Relaxed structures: Si0.15625Ge0.84375/Si0.9375Sn0.0625 on Si(001)

Each layer is strained to the substrate's lattice, and an alloy is one quasirandom cell.

A superlattice of the two layers (Ge40Si54Sn2), relaxed in r2SCAN:
96
Lattice="7.682 0 0 0 7.682 0 0 0 33.8767" pbc="T T T"
Ge 3.853 0.004 0.679
Ge 3.849 3.838 0.665
Ge 7.674 3.845 0.686
Si 7.668 7.681 0.702
Ge 1.897 0.001 2.109
Ge 5.784 0.028 2.147
Ge 1.924 3.841 2.127
Ge 5.758 3.813 2.158
Ge 1.935 1.917 3.585
Si 5.748 1.918 3.592
Ge 1.912 5.766 3.571
Ge 5.77 5.763 3.577
Si 3.865 1.918 4.977
Ge 7.656 1.921 5.027
Ge 3.84 5.765 5.009
Ge 0.001 5.761 5.054
Ge 3.845 0.035 6.425
Si 7.679 0.006 6.444
Ge 3.844 3.807 6.425
Si 7.68 3.835 6.444
Ge 1.896 0.009 7.862
Ge 5.787 0.005 7.867
Ge 1.892 3.832 7.867
Ge 5.791 3.836 7.872
Ge 1.906 1.918 9.334
Ge 5.776 1.918 9.334
Ge 1.91 5.764 9.327
Ge 5.772 5.765 9.327
Ge 0.001 1.895 10.812
Ge 3.84 1.921 10.768
Ge 3.844 5.76 10.773
Ge 7.678 5.787 10.816
Ge 3.842 0.004 12.227
Si 7.678 0.008 12.243
Ge 3.845 3.836 12.233
Ge 7.678 3.833 12.25
Ge 1.897 0.005 13.662
Ge 5.783 0.032 13.675
Ge 1.925 3.835 13.693
Ge 5.756 3.807 13.713
Si 5.74 1.906 15.139
Ge 1.915 5.769 15.127
Ge 5.767 5.773 15.114
Ge 1.941 1.911 15.153
Si 3.873 1.906 16.552
Ge 7.646 1.913 16.567
Ge 3.848 5.774 16.57
Ge 7.675 5.767 16.59
Si 3.86 3.815 17.925
Si 3.848 0.024 17.964
Si 7.676 0.004 17.997
Si 7.664 3.834 17.972
Si 1.931 0.005 19.332
Si 1.934 3.834 19.267
Si 5.748 3.84 19.337
Si 5.751 7.681 19.349
Si 5.746 1.923 20.705
Si 1.936 1.953 20.656
Si 1.929 5.726 20.657
Si 5.751 5.757 20.717
Si 0.022 1.945 22.002
Si 0.024 5.733 22.047
Si 3.817 1.944 22.067
Si 3.814 5.735 22.067
Si 0.112 0.026 23.318
Si 0.004 3.807 23.43
Si 3.721 7.681 23.373
Si 3.838 3.839 23.483
Si 1.891 0.028 24.816
Sn 5.78 0.024 24.833
Si 1.897 3.819 24.826
Si 5.787 3.808 24.833
Si 1.805 5.764 26.129
Si 1.915 1.928 26.245
Si 5.888 5.634 26.247
Si 5.759 2.039 26.363
Si 0.025 1.945 27.665
Si 3.811 1.954 27.679
Si 0.037 5.738 27.656
Sn 3.815 5.741 27.66
Si 0.005 0.002 29.008
Si 3.84 0.119 29.116
Si 0.039 3.841 29.058
Si 3.81 3.733 29.181
Si 1.898 0.021 30.429
Si 5.788 0.024 30.417
Si 5.795 3.823 30.435
Si 1.891 3.824 30.503
Si 1.886 1.902 31.84
Si 5.799 1.916 31.813
Si 1.914 5.783 31.81
Si 5.769 5.771 31.773
Si 3.849 1.914 33.137
Si 3.854 5.77 33.142
Si 7.675 1.89 33.212
Si 7.669 5.795 33.175
